Relaxed surfaces of Zn2FeAl3O8 (R-3m)

Miller indices refer to the conventional cell with roughly a = 5.8 Å, c = 14.5 Å. A slab's termination, or an adsorbate's site, needn't be the most stable one. Unless it was free, the lattice is the bulk crystal's, which may come from another functional.

A (01-12) slab (12 Al, 4 Fe, 32 O and 8 Zn atoms), relaxed in r2SCAN:
56
Lattice="5.745 0 0 0 11.6192 0 0 0 22.5326" pbc="T T F"
O 0 0.223 7.021
O 0 2.603 7.176
O 2.873 2.605 7.248
Al 1.415 1.38 7.339
Al 4.33 1.38 7.339
O 2.873 0.174 7.353
Zn 0 10.514 8.312
Zn 0 4.03 8.354
Fe 2.873 2.912 9.136
O 1.627 7.137 9.063
O 4.118 7.137 9.063
O 1.557 1.343 9.217
O 4.188 1.343 9.217
Fe 2.873 8.558 9.246
Al 2.873 11.55 9.19
O 1.577 10.132 9.311
O 4.168 10.132 9.311
O 1.578 4.464 9.364
O 4.167 4.464 9.364
Al 2.873 5.863 9.424
Zn 0 7.189 10.076
Zn 0 1.419 10.392
O 2.873 11.359 11.143
O 2.873 3.13 11.216
O 2.873 8.839 11.204
Al 1.432 10.102 11.224
Al 4.313 10.102 11.224
Al 1.44 4.358 11.308
Al 4.305 4.358 11.308
O 0 5.621 11.328
O 2.873 5.649 11.257
O 0 8.811 11.276
O 0 11.329 11.317
O 0 3.101 11.389
Zn 2.873 1.422 12.141
Zn 2.873 7.271 12.457
Al 0 8.597 13.108
O 1.295 4.327 13.222
O 4.45 4.327 13.222
O 1.295 9.996 13.169
O 4.45 9.996 13.169
O 1.316 1.497 13.316
O 4.429 1.497 13.316
Al 0 2.909 13.342
Fe 0 5.902 13.287
Fe 0 11.548 13.397
O 1.245 7.323 13.469
O 4.5 7.323 13.469
Zn 2.873 3.946 14.221
Zn 2.873 10.429 14.179
Al 1.458 1.46 15.194
Al 4.287 1.46 15.194
O 0 2.666 15.179
O 0 0.236 15.285
O 2.873 0.238 15.357
O 2.873 2.617 15.511

A (01-12) slab with CO added as an adsorbate (12 Al, 1 C, 4 Fe, 33 O and 8 Zn atoms), relaxed in r2SCAN with the first 34 atoms held:
58
Lattice="5.745 0 0 0 11.6192 0 0 0 22.5326" pbc="T T F"
O 0 0.223 5.771
O 0 2.603 5.926
O 2.873 2.605 5.998
O 2.873 0.174 6.103
Al 1.415 1.38 6.089
Al 4.33 1.38 6.089
Zn 0 4.03 7.104
Zn 0 10.514 7.062
O 1.627 7.137 7.813
O 4.118 7.137 7.813
Fe 2.873 2.912 7.886
Al 2.873 11.55 7.94
O 1.557 1.343 7.967
O 4.188 1.343 7.967
Fe 2.873 8.558 7.996
O 1.578 4.464 8.114
O 4.167 4.464 8.114
O 1.577 10.132 8.061
O 4.168 10.132 8.061
Al 2.873 5.863 8.174
Zn 0 7.189 8.826
Zn 0 1.419 9.142
O 2.873 11.359 9.893
O 2.873 3.13 9.966
O 2.873 5.649 10.007
O 0 8.811 10.026
O 2.873 8.839 9.954
Al 1.432 10.102 9.974
Al 4.313 10.102 9.974
O 0 3.101 10.139
Al 1.44 4.358 10.058
Al 4.305 4.358 10.058
O 0 5.621 10.078
O 0 11.329 10.067
Zn 2.873 1.423 10.883
Zn 2.873 7.263 11.198
Al 0 8.591 11.85
O 1.293 10 11.921
O 4.452 10 11.921
O 1.302 4.306 11.957
O 4.443 4.306 11.957
O 1.317 1.494 12.07
O 4.428 1.494 12.07
Al 0 2.906 12.074
Fe 0 5.894 12.112
Fe 0 11.544 12.146
O 1.251 7.331 12.222
O 4.495 7.331 12.222
Zn 2.873 3.911 12.936
Zn 2.873 10.429 12.923
Al 1.459 1.458 13.942
Al 4.286 1.458 13.943
O 0 2.68 13.929
O 0 0.247 14.042
O 2.872 0.236 14.108
O 2.872 2.619 14.27
C 5.743 5.459 14.459
O 5.735 5.487 15.583

A (01-12) slab with CO added as an adsorbate (12 Al, 1 C, 4 Fe, 33 O and 8 Zn atoms, net moment 2 μB), relaxed in r2SCAN with the first 34 atoms held:
58
Lattice="5.745 0 0 0 11.6192 0 0 0 22.5326" pbc="T T F"
O 0 0.223 5.771
O 0 2.603 5.926
O 2.873 2.605 5.998
O 2.873 0.174 6.103
Al 1.415 1.38 6.089
Al 4.33 1.38 6.089
Zn 0 4.03 7.104
Zn 0 10.514 7.062
O 1.627 7.137 7.813
O 4.118 7.137 7.813
Fe 2.873 2.912 7.886
Al 2.873 11.55 7.94
O 1.557 1.343 7.967
O 4.188 1.343 7.967
Fe 2.873 8.558 7.996
O 1.578 4.464 8.114
O 4.167 4.464 8.114
O 1.577 10.132 8.061
O 4.168 10.132 8.061
Al 2.873 5.863 8.174
Zn 0 7.189 8.826
Zn 0 1.419 9.142
O 2.873 11.359 9.893
O 2.873 3.13 9.966
O 2.873 5.649 10.007
O 0 8.811 10.026
O 2.873 8.839 9.954
Al 1.432 10.102 9.974
Al 4.313 10.102 9.974
O 0 3.101 10.139
Al 1.44 4.358 10.058
Al 4.305 4.358 10.058
O 0 5.621 10.078
O 0 11.329 10.067
Zn 2.837 1.435 10.898
Zn 3.207 7.275 11.083
Al 0.07 8.669 11.864
O 4.442 9.938 11.925
O 1.297 10.072 11.877
O 1.236 4.238 11.973
O 4.393 4.271 11.958
O 1.281 1.475 12.061
O 4.395 1.457 12.058
Al 5.692 2.864 12.07
Fe 5.721 11.566 12.149
Fe 0.014 5.677 12.222
O 4.787 7.247 12.196
O 1.641 7.776 12.526
Zn 2.873 10.414 12.943
C 1.523 6.532 12.97
Zn 2.845 4.131 13.177
O 2.418 6.042 13.674
Al 1.43 1.463 13.939
Al 4.245 1.457 13.944
O 5.702 2.65 13.919
O 5.713 0.226 14.032
O 2.84 0.223 14.108
O 2.839 2.601 14.253

A (01-12) slab with CO added as an adsorbate (12 Al, 1 C, 4 Fe, 33 O and 8 Zn atoms), relaxed in r2SCAN with the first 34 atoms held:
58
Lattice="5.745 0 0 0 11.6192 0 0 0 22.5326" pbc="T T F"
O 0 0.223 5.771
O 0 2.603 5.926
O 2.873 2.605 5.998
O 2.873 0.174 6.103
Al 1.415 1.38 6.089
Al 4.33 1.38 6.089
Zn 0 4.03 7.104
Zn 0 10.514 7.062
O 1.627 7.137 7.813
O 4.118 7.137 7.813
Fe 2.873 2.912 7.886
Al 2.873 11.55 7.94
O 1.557 1.343 7.967
O 4.188 1.343 7.967
Fe 2.873 8.558 7.996
O 1.578 4.464 8.114
O 4.167 4.464 8.114
O 1.577 10.132 8.061
O 4.168 10.132 8.061
Al 2.873 5.863 8.174
Zn 0 7.189 8.826
Zn 0 1.419 9.142
O 2.873 11.359 9.893
O 2.873 3.13 9.966
O 2.873 5.649 10.007
O 0 8.811 10.026
O 2.873 8.839 9.954
Al 1.432 10.102 9.974
Al 4.313 10.102 9.974
O 0 3.101 10.139
Al 1.44 4.358 10.058
Al 4.305 4.358 10.058
O 0 5.621 10.078
O 0 11.329 10.067
Zn 2.873 1.408 10.899
Zn 2.872 7.273 11.193
Al 0 8.613 11.852
O 1.296 9.997 11.915
O 4.448 9.997 11.915
O 1.294 4.334 11.975
O 4.451 4.334 11.974
Fe 0 5.898 12.033
O 1.311 1.502 12.058
O 4.434 1.502 12.059
Al 0 2.901 12.095
Fe 0 11.535 12.139
O 1.247 7.33 12.238
O 4.497 7.331 12.239
Zn 2.873 3.917 12.963
Zn 2.873 10.237 13.07
Al 1.463 1.436 13.929
Al 4.283 1.436 13.93
O 0 2.648 13.93
O 0.001 0.215 14.032
O 2.873 0.218 14.07
O 2.873 2.6 14.261
C 2.861 8.521 14.306
O 2.852 7.714 15.087

A (01-12) slab with CO added as an adsorbate (12 Al, 1 C, 4 Fe, 33 O and 8 Zn atoms, net moment 2 μB), relaxed in r2SCAN with the first 34 atoms held:
58
Lattice="5.745 0 0 0 11.6192 0 0 0 22.5326" pbc="T T F"
O 0 0.223 5.771
O 0 2.603 5.926
O 2.873 2.605 5.998
O 2.873 0.174 6.103
Al 1.415 1.38 6.089
Al 4.33 1.38 6.089
Zn 0 4.03 7.104
Zn 0 10.514 7.062
O 1.627 7.137 7.813
O 4.118 7.137 7.813
Fe 2.873 2.912 7.886
Al 2.873 11.55 7.94
O 1.557 1.343 7.967
O 4.188 1.343 7.967
Fe 2.873 8.558 7.996
O 1.578 4.464 8.114
O 4.167 4.464 8.114
O 1.577 10.132 8.061
O 4.168 10.132 8.061
Al 2.873 5.863 8.174
Zn 0 7.189 8.826
Zn 0 1.419 9.142
O 2.873 11.359 9.893
O 2.873 3.13 9.966
O 2.873 5.649 10.007
O 0 8.811 10.026
O 2.873 8.839 9.954
Al 1.432 10.102 9.974
Al 4.313 10.102 9.974
O 0 3.101 10.139
Al 1.44 4.358 10.058
Al 4.305 4.358 10.058
O 0 5.621 10.078
O 0 11.329 10.067
Zn 2.873 1.417 10.922
Zn 2.872 7.299 11.203
O 1.334 10.018 11.856
O 4.411 10.018 11.856
O 1.287 4.329 11.973
O 4.458 4.329 11.973
Fe 0 5.947 12.021
Al 0 8.65 11.953
Al 0 2.922 12.092
Fe 0.001 11.519 12.068
O 1.307 1.502 12.158
O 4.438 1.501 12.158
O 1.25 7.339 12.228
O 4.495 7.338 12.228
Zn 2.873 10.531 12.892
Zn 2.872 4.07 12.963
C 0 10.945 13.894
Al 1.502 1.613 14
Al 4.242 1.613 14
O 0 2.696 13.954
O 2.872 0.342 14.132
O 5.744 9.768 14.207
O 2.872 2.769 14.312
O 5.744 0.377 14.706

A (01-12) slab with CO added as an adsorbate (12 Al, 1 C, 4 Fe, 33 O and 8 Zn atoms), relaxed in r2SCAN with the first 34 atoms held:
58
Lattice="5.745 0 0 0 11.6192 0 0 0 22.5326" pbc="T T F"
O 0 0.223 5.771
O 0 2.603 5.926
O 2.873 2.605 5.998
O 2.873 0.174 6.103
Al 1.415 1.38 6.089
Al 4.33 1.38 6.089
Zn 0 4.03 7.104
Zn 0 10.514 7.062
O 1.627 7.137 7.813
O 4.118 7.137 7.813
Fe 2.873 2.912 7.886
Al 2.873 11.55 7.94
O 1.557 1.343 7.967
O 4.188 1.343 7.967
Fe 2.873 8.558 7.996
O 1.578 4.464 8.114
O 4.167 4.464 8.114
O 1.577 10.132 8.061
O 4.168 10.132 8.061
Al 2.873 5.863 8.174
Zn 0 7.189 8.826
Zn 0 1.419 9.142
O 2.873 11.359 9.893
O 2.873 3.13 9.966
O 2.873 5.649 10.007
O 0 8.811 10.026
O 2.873 8.839 9.954
Al 1.432 10.102 9.974
Al 4.313 10.102 9.974
O 0 3.101 10.139
Al 1.44 4.358 10.058
Al 4.305 4.358 10.058
O 0 5.621 10.078
O 0 11.329 10.067
Zn 2.893 1.422 10.899
Zn 2.874 7.271 11.206
Al 0.002 8.599 11.858
O 1.293 9.997 11.916
O 4.449 9.997 11.919
O 1.292 4.329 11.969
O 4.452 4.327 11.973
Fe 0.002 5.902 12.035
O 1.321 1.498 12.054
O 4.431 1.499 12.103
Al 5.742 2.906 12.098
Fe 5.732 11.555 12.145
O 1.247 7.324 12.222
O 4.501 7.324 12.22
Zn 2.867 10.438 12.918
Zn 2.871 3.938 12.955
Al 1.478 1.458 13.917
O 0.027 2.668 13.936
O 0.043 0.219 14.027
Al 4.319 1.462 14.039
O 2.881 0.23 14.117
O 2.867 2.627 14.258
C 4.372 1.345 16.258
O 4.31 1.242 17.376

A (01-12) slab (12 Al, 4 Fe, 32 O and 8 Zn atoms, net moment 4 μB), relaxed in HSE06+D4 with the first 34 atoms held:
56
Lattice="5.745 0 0 0 11.6192 0 0 0 22.5326" pbc="T T F"
O 0 0.223 5.771
O 0 2.603 5.926
O 2.873 2.605 5.998
O 2.873 0.174 6.103
Al 1.415 1.38 6.089
Al 4.33 1.38 6.089
Zn 0 4.03 7.104
Zn 0 10.514 7.062
O 1.627 7.137 7.813
O 4.118 7.137 7.813
Fe 2.873 2.912 7.886
Al 2.873 11.55 7.94
O 1.557 1.343 7.967
O 4.188 1.343 7.967
Fe 2.873 8.558 7.996
O 1.578 4.464 8.114
O 4.167 4.464 8.114
O 1.577 10.132 8.061
O 4.168 10.132 8.061
Al 2.873 5.863 8.174
Zn 0 7.189 8.826
Zn 0 1.419 9.142
O 2.873 11.359 9.893
O 2.873 3.13 9.966
O 2.873 5.649 10.007
O 0 8.811 10.026
O 2.873 8.839 9.954
Al 1.432 10.102 9.974
Al 4.313 10.102 9.974
O 0 3.101 10.139
Al 1.44 4.358 10.058
Al 4.305 4.358 10.058
O 0 5.621 10.078
O 0 11.329 10.067
Zn 2.873 1.407 10.869
Zn 2.873 7.249 11.197
Al 0 8.603 11.841
O 1.259 10.042 11.898
O 4.486 10.042 11.898
O 1.272 1.431 11.979
O 4.474 1.431 11.979
O 1.27 4.361 11.968
O 4.475 4.361 11.968
Fe 0 5.887 12.038
Fe 0 11.558 11.999
Al 0 2.895 12.06
O 1.204 7.287 12.189
O 4.541 7.287 12.189
Zn 2.873 10.418 12.868
Zn 2.873 3.998 12.951
Al 1.447 1.39 13.839
Al 4.298 1.39 13.839
O 0 0.171 13.859
O 0 2.609 13.876
O 2.873 0.207 14.056
O 2.873 2.564 14.108

A (01-12) slab with CO added as an adsorbate (12 Al, 1 C, 4 Fe, 33 O and 8 Zn atoms, net moment 4 μB), relaxed in HSE06+D4 with the first 34 atoms held:
58
Lattice="5.745 0 0 0 11.6192 0 0 0 22.5326" pbc="T T F"
O 0 0.223 5.771
O 0 2.603 5.926
O 2.873 2.605 5.998
O 2.873 0.174 6.103
Al 1.415 1.38 6.089
Al 4.33 1.38 6.089
Zn 0 4.03 7.104
Zn 0 10.514 7.062
O 1.627 7.137 7.813
O 4.118 7.137 7.813
Fe 2.873 2.912 7.886
Al 2.873 11.55 7.94
O 1.557 1.343 7.967
O 4.188 1.343 7.967
Fe 2.873 8.558 7.996
O 1.578 4.464 8.114
O 4.167 4.464 8.114
O 1.577 10.132 8.061
O 4.168 10.132 8.061
Al 2.873 5.863 8.174
Zn 0 7.189 8.826
Zn 0 1.419 9.142
O 2.873 11.359 9.893
O 2.873 3.13 9.966
O 2.873 5.649 10.007
O 0 8.811 10.026
O 2.873 8.839 9.954
Al 1.432 10.102 9.974
Al 4.313 10.102 9.974
O 0 3.101 10.139
Al 1.44 4.358 10.058
Al 4.305 4.358 10.058
O 0 5.621 10.078
O 0 11.329 10.067
Zn 2.873 1.407 10.888
Zn 2.873 7.255 11.18
Al 0 8.587 11.83
O 1.289 9.986 11.911
O 4.456 9.986 11.911
O 1.302 1.508 12.026
O 4.443 1.508 12.026
O 1.27 4.376 11.97
O 4.475 4.376 11.97
Fe 0 5.877 12.041
Al 0 2.915 12.072
Fe 0 11.535 12.115
O 1.209 7.275 12.208
O 4.536 7.275 12.208
Zn 2.873 3.988 12.945
Zn 2.873 10.275 13.03
Al 1.461 1.458 13.885
Al 4.284 1.458 13.885
O 0 2.664 13.898
O 0 0.234 13.993
O 2.873 0.247 14.037
O 2.872 2.626 14.197
C 2.872 8.5 14.333
O 2.872 7.672 15.081

A (01-12) slab (18 Al, 6 Fe, 48 O and 12 Zn atoms), relaxed in r2SCAN+U:
84
Lattice="5.7447 0 0 0 11.6329 0 0 0 26.6239" pbc="T T F"
O 2.872 3.17 7.014
O 0 5.546 7.212
O 2.872 5.553 7.156
Al 1.451 4.329 7.315
Al 4.293 4.329 7.315
O 0 3.109 7.359
Zn 2.872 1.866 8.329
Zn 2.872 6.994 8.32
Fe 0 5.876 9.118
O 1.248 10.129 9.099
O 4.496 10.129 9.099
Al 0 2.91 9.208
O 1.314 4.314 9.192
O 4.431 4.314 9.192
O 1.302 1.493 9.347
O 4.443 1.493 9.347
O 1.293 7.432 9.334
O 4.452 7.432 9.334
Fe 0 11.563 9.258
Al 0 8.844 9.407
Zn 2.872 10.206 10.142
Zn 2.872 4.403 10.334
O 0 0.224 11.222
O 0 2.756 11.162
O 0 6.078 11.187
O 0 8.603 11.236
Al 1.435 1.475 11.274
Al 4.31 1.475 11.274
O 2.872 2.726 11.318
Al 1.437 7.313 11.278
Al 4.308 7.313 11.278
O 2.872 8.58 11.311
O 2.872 0.188 11.377
O 2.872 6.045 11.373
Zn 0 4.422 12.237
Zn 0 10.248 12.323
O 1.564 1.45 13.19
O 4.181 1.45 13.19
O 1.571 7.271 13.172
O 4.173 7.271 13.172
Al 2.872 0.063 13.297
Fe 2.872 2.979 13.312
Al 2.872 5.896 13.327
Fe 2.872 8.796 13.312
O 1.564 4.509 13.434
O 4.181 4.509 13.434
O 1.571 10.321 13.452
O 4.173 10.321 13.452
Zn 0 7.344 14.301
Zn 0 1.537 14.387
O 2.872 5.771 15.247
O 2.872 3.233 15.306
O 2.872 9.012 15.313
Al 1.437 10.279 15.346
Al 4.308 10.279 15.346
O 2.872 11.547 15.251
Al 1.435 4.484 15.35
Al 4.31 4.484 15.35
O 0 5.735 15.402
O 0 8.989 15.388
O 0 11.514 15.437
O 0 3.203 15.462
Zn 2.872 1.556 16.29
Zn 2.872 7.386 16.482
Al 0 8.748 17.217
O 1.302 4.466 17.277
O 4.443 4.466 17.277
O 1.293 10.16 17.29
O 4.452 10.16 17.29
O 1.314 1.645 17.432
O 4.431 1.645 17.432
Al 0 3.049 17.415
Fe 0 6.028 17.366
Fe 0 0.083 17.506
O 1.248 7.463 17.525
O 4.496 7.463 17.525
Zn 2.872 4.093 18.295
Zn 2.872 10.598 18.304
Al 1.451 1.63 19.309
Al 4.293 1.63 19.309
O 0 2.85 19.265
O 0 0.413 19.412
O 2.872 0.406 19.468
O 2.872 2.789 19.61

A (11-23) slab (30 Al, 10 Fe, 80 O and 20 Zn atoms), relaxed in r2SCAN+U with the first 50 atoms held:
140
Lattice="9.9501 0 0 -3.3167 11.15 0 0 0 26.4173" pbc="T T F"
O 1.658 3.807 10.933
O 0 9.382 10.933
Al 0 4.663 11.447
Al -1.658 10.238 11.447
O -0.904 3.081 12.021
O 8.292 5.519 11.962
O 3.167 5.571 11.994
O -2.562 8.656 12.021
O 1.509 11.146 11.994
O 6.633 11.094 11.962
O 4.071 2.947 12.243
O 2.413 8.522 12.243
Zn 6.633 0.632 12.376
Zn 4.975 6.207 12.376
Fe 3.317 1.135 12.678
Al 2.488 3.923 12.678
Al 7.463 3.923 12.678
Fe 1.658 6.71 12.678
Al 0.829 9.498 12.678
Al 5.804 9.498 12.678
Zn 0 1.639 12.981
Zn -1.658 7.214 12.981
O 0.904 4.898 13.113
O -0.754 10.473 13.113
O 5.879 4.765 13.335
O 4.221 10.34 13.335
O 1.808 2.274 13.363
O 6.633 2.327 13.394
O 0.15 7.849 13.363
O 4.975 7.902 13.394
Al 4.975 3.183 13.909
Al 3.317 8.758 13.909
O 3.317 4.039 14.424
O 1.658 9.614 14.424
O 4.071 1.601 14.483
O 8.142 4.092 14.455
O 2.413 7.176 14.483
O 6.484 9.667 14.455
O 9.046 1.468 14.705
O 7.388 7.043 14.705
Zn 0 4.727 14.838
Zn -1.658 10.302 14.838
Al 2.488 2.443 15.14
Al 7.463 2.443 15.14
Fe 6.633 5.23 15.14
Al 0.829 8.018 15.14
Al 5.804 8.018 15.14
Fe 4.975 10.805 15.14
Zn 4.975 0.159 15.442
Zn 3.317 5.734 15.442
O 0.37 0.433 6.874
O -1.288 6.007 6.873
O 4.82 2.945 7.087
O 3.163 8.521 7.09
O 5.678 0.316 7.366
O 4.019 5.891 7.366
Zn 6.516 3.493 7.612
Zn 4.86 9.068 7.615
Fe 3.381 4.075 7.748
Fe 1.724 9.651 7.749
Al 9.121 1.052 7.889
Al 4.256 1.395 7.892
Al 7.463 6.625 7.889
Al 2.598 6.97 7.892
Zn -0.063 5.35 8.092
Zn -1.722 10.923 8.093
O 7.69 2.109 8.202
O 2.677 2.302 8.172
O 6.032 7.682 8.201
O 1.018 7.877 8.172
O 1.797 5.273 8.376
O 0.14 10.847 8.375
O 6.568 5.184 8.526
O 4.91 10.761 8.526
Al 6.606 0.512 8.977
Al 4.948 6.086 8.976
O -0.106 1.443 9.52
O -1.764 7.016 9.519
O 5.045 1.433 9.569
O 4.047 4.533 9.574
O 3.386 7.008 9.569
O 2.389 10.109 9.574
O -0.896 4.444 9.734
O -2.555 10.02 9.734
Zn 1.743 2.175 9.871
Zn 0.085 7.75 9.871
Fe 8.358 2.635 10.213
Al 2.483 5.389 10.245
Fe 6.7 8.21 10.212
Al 0.824 10.964 10.245
Al 7.467 5.385 10.291
Al 5.809 10.96 10.292
O 7.556 0.836 10.598
Zn 4.977 3.13 10.588
O 5.898 6.409 10.598
Zn 3.32 8.704 10.589
O 2.561 0.663 10.823
O 0.902 6.238 10.823
O 6.809 3.732 10.867
O 5.15 9.309 10.867
O 5.881 3.44 15.561
O 4.223 9.015 15.561
O 6.781 0.807 15.73
O 1.619 0.859 15.734
O 0.898 3.289 15.744
O -0.04 6.434 15.734
O 5.123 6.382 15.73
O -0.76 8.864 15.744
Al 0.071 1.676 16.403
Al -1.587 7.251 16.403
O 8.327 2.539 16.856
O 3.174 2.653 16.916
O 6.669 8.114 16.856
O 1.515 8.228 16.916
O 8.989 0.125 17.003
O 7.33 5.7 17.003
O 2.433 5.507 17.132
O 0.775 11.082 17.132
Al 7.376 0.999 17.491
Zn 4.927 3.395 17.47
Al 5.718 6.574 17.491
Zn 3.269 8.97 17.47
Fe 1.563 3.741 17.562
Fe -0.096 9.316 17.562
Zn 8.439 4.274 17.676
Zn 6.78 9.849 17.676
Al 2.506 0.998 17.907
Al 0.848 6.573 17.907
O 0.939 1.965 18.005
O -0.72 7.54 18.005
O 6.087 2.023 18.195
O 0.159 4.872 18.167
O 4.428 7.598 18.195
O -1.499 10.447 18.166
O 4.88 5.166 18.302
O 3.222 10.741 18.302
Al 5.054 0.622 18.551
Al 3.396 6.197 18.551
O 3.606 1.132 19.292
O 1.948 6.707 19.292

A (01-15) slab (30 Al, 10 Fe, 80 O and 20 Zn atoms), relaxed in r2SCAN+U with the first 50 atoms held:
140
Lattice="5.7447 0 0 0 19.1399 0 0 0 26.5598" pbc="T T F"
O 1.566 2.266 11.103
O 4.179 2.266 11.103
O 1.307 11.836 11.103
O 4.438 11.836 11.103
Al 2.872 3.578 11.571
Al 0 13.148 11.571
O 1.566 4.891 12.038
O 4.179 4.891 12.038
O 1.307 14.461 12.038
O 4.438 14.461 12.038
O 2.872 0.305 12.233
O 0 9.875 12.233
O 0 0.206 12.361
O 2.872 9.776 12.361
Zn 0 7.938 12.493
Zn 2.872 17.508 12.493
Al 1.436 1.423 12.813
Al 4.309 1.423 12.813
Fe 2.872 6.208 12.813
Al 1.436 10.993 12.813
Al 4.309 10.993 12.813
Fe 0 15.778 12.813
Zn 0 4.478 13.132
Zn 2.872 14.048 13.132
O 2.872 2.64 13.264
O 0 12.21 13.264
O 0 2.541 13.392
O 2.872 12.111 13.392
O 1.566 7.525 13.587
O 4.179 7.525 13.587
O 1.307 17.095 13.587
O 4.438 17.095 13.587
Al 2.872 8.838 14.055
Al 0 18.408 14.055
O 1.307 0.58 14.522
O 4.438 0.58 14.522
O 1.566 10.15 14.522
O 4.179 10.15 14.522
O 2.872 5.564 14.717
O 0 15.134 14.717
O 0 5.465 14.845
O 2.872 15.035 14.845
Zn 2.872 3.628 14.977
Zn 0 13.197 14.977
Fe 0 1.898 15.297
Al 1.436 6.683 15.297
Al 4.309 6.683 15.297
Fe 2.872 11.467 15.297
Al 1.436 16.252 15.297
Al 4.309 16.252 15.297
O 1.378 4.309 6.962
O 4.251 13.879 6.961
O 2.879 9.045 7.185
O 0.007 18.615 7.185
O 0.014 8.92 7.485
O 2.887 18.489 7.485
Fe 0.179 5.271 7.835
Zn 2.916 7.293 7.794
Fe 3.051 14.84 7.834
Zn 0.044 16.862 7.794
Al 1.4 0.396 7.958
Al 4.364 0.411 7.967
Al 1.492 9.982 7.967
Al 4.272 9.967 7.958
Zn 2.413 3.463 8.243
Zn 5.286 13.034 8.243
O 0.015 1.593 8.337
O 2.868 1.631 8.338
O 2.888 11.163 8.337
O 5.74 11.201 8.338
O 4.49 6.495 8.498
O 1.618 16.065 8.498
O 1.346 6.629 8.636
O 4.218 16.199 8.636
Al 0.015 7.904 9.069
Al 2.887 17.473 9.069
O 1.313 9.193 9.639
O 4.437 9.153 9.622
O 1.564 18.723 9.622
O 4.186 18.763 9.639
O 0.026 4.592 9.699
O 2.898 14.162 9.699
O 2.868 4.495 9.856
O 5.741 14.065 9.856
Zn 5.725 2.624 9.979
Zn 2.853 12.194 9.979
Al 4.324 5.692 10.313
Al 1.451 15.262 10.313
Fe 2.872 0.95 10.369
Al 1.44 5.733 10.359
Fe 0 10.52 10.369
Al 4.312 15.303 10.359
O 5.732 6.924 10.746
Zn 2.876 8.769 10.736
O 2.86 16.494 10.746
Zn 0.004 18.339 10.736
O 2.894 6.827 10.856
O 0.022 16.397 10.856
Zn 2.871 0.177 15.623
Zn 5.743 9.747 15.623
O 2.85 7.892 15.731
O 5.722 17.462 15.731
O 0 7.792 15.855
O 2.872 17.362 15.855
O 1.291 3.225 15.992
O 4.435 3.238 15.973
O 1.563 12.808 15.973
O 4.163 12.795 15.992
Al 0.037 4.484 16.565
Al 2.909 14.054 16.565
O 4.458 5.815 16.99
O 1.299 5.864 17.034
O 1.586 15.385 16.99
O 4.171 15.434 17.034
O 5.661 1.242 17.223
O 2.789 10.812 17.223
O 2.933 1.134 17.308
O 0.061 10.704 17.308
Al 4.255 2.467 17.641
Zn 2.658 8.881 17.575
Al 1.382 12.037 17.641
Zn 5.531 18.451 17.575
Zn 2.882 5.13 17.791
Fe 5.706 7.187 17.766
Zn 0.009 14.7 17.791
Fe 2.833 16.757 17.767
Al 1.352 2.384 18.12
Al 4.224 11.954 18.12
O 5.684 3.548 18.17
O 2.812 13.118 18.17
O 2.877 3.389 18.36
O 4.289 8.27 18.375
O 0.004 12.959 18.36
O 1.417 17.84 18.375
O 1.055 8.512 18.618
O 3.928 18.082 18.618
Al 2.507 0.056 18.737
Al 5.379 9.626 18.737
O 1.589 1.28 19.492
O 4.461 10.85 19.492

A (02-21) slab (18 Al, 6 Fe, 48 O and 12 Zn atoms), relaxed in r2SCAN+U with the first 34 atoms held:
84
Lattice="5.7447 0 0 -2.8723 9.699 0 0 0 28.8454" pbc="T T F"
Fe 0 0 11.456
O 0 3.338 12.035
O -1.566 8.261 11.972
O 1.566 8.261 11.972
O 2.872 3.373 12.193
Zn 0 5.286 12.373
Al 1.436 2.212 12.681
Al 4.309 2.212 12.681
Al 2.872 7.062 12.681
Zn 0 8.837 12.989
O 0 1.051 13.169
O 2.872 1.086 13.327
O -1.566 5.863 13.391
O 1.566 5.863 13.391
Fe 2.872 4.424 13.907
O 1.566 2.986 14.423
O 4.179 2.986 14.423
O 2.872 7.762 14.486
O 0 7.797 14.644
Zn 0 0.011 14.824
Al 2.872 1.787 15.132
Al -1.436 6.636 15.132
Al 1.436 6.636 15.132
Zn 0 3.562 15.44
O 2.872 5.476 15.62
O 1.566 0.588 15.841
O 4.179 0.588 15.841
O 0 5.51 15.778
Fe 0 8.848 16.358
O 2.872 2.487 16.937
O -1.307 7.41 16.874
O 1.307 7.41 16.874
O 0 2.522 17.095
Zn 2.872 4.436 17.275
O 1.127 8.964 6.949
O 2.875 4.166 7.224
O 0.001 4.063 7.292
Zn 2.957 5.97 7.642
Al 1.488 3.116 7.893
Al 4.251 3.128 7.894
Al 0.23 7.937 7.945
Zn 5.176 0.101 8.1
O 2.869 1.931 8.146
O -1.235 6.906 8.25
O -0.028 1.893 8.422
O 1.396 6.677 8.508
Fe 0.011 5.243 8.9
O 1.299 3.822 9.585
O 4.434 3.855 9.58
O 0.032 8.647 9.619
O 2.867 8.667 9.701
Zn 2.84 0.97 9.831
Al -1.423 7.539 10.224
Al -0.01 2.641 10.265
Al 1.457 7.464 10.284
Zn 2.865 4.418 10.585
O -0.025 6.334 10.653
O 2.898 6.375 10.841
O 1.302 1.434 10.934
O 4.425 1.433 10.924
Al 1.428 1.353 17.567
Al 4.304 1.367 17.571
Al 0.032 6.211 17.609
Zn 2.878 7.926 17.925
O -0.01 0.208 18.146
O 2.855 0.2 18.07
O -1.28 4.975 18.202
O 1.319 5.014 18.287
Fe 0.061 3.6 18.905
O 4.464 2.115 19.342
O 1.294 2.06 19.384
O -0.051 6.919 19.386
O 2.937 6.967 19.625
Zn -0.147 8.861 19.837
Al -0.043 0.78 19.897
Al -1.479 5.671 19.887
Zn 2.882 2.878 20.11
Al 1.409 5.785 20.245
O -0.058 4.677 20.515
O 2.881 4.676 20.547
O 1.476 9.538 20.656
O -1.769 9.379 20.777
Fe 2.584 8.133 21.207
O 1.524 6.833 21.737
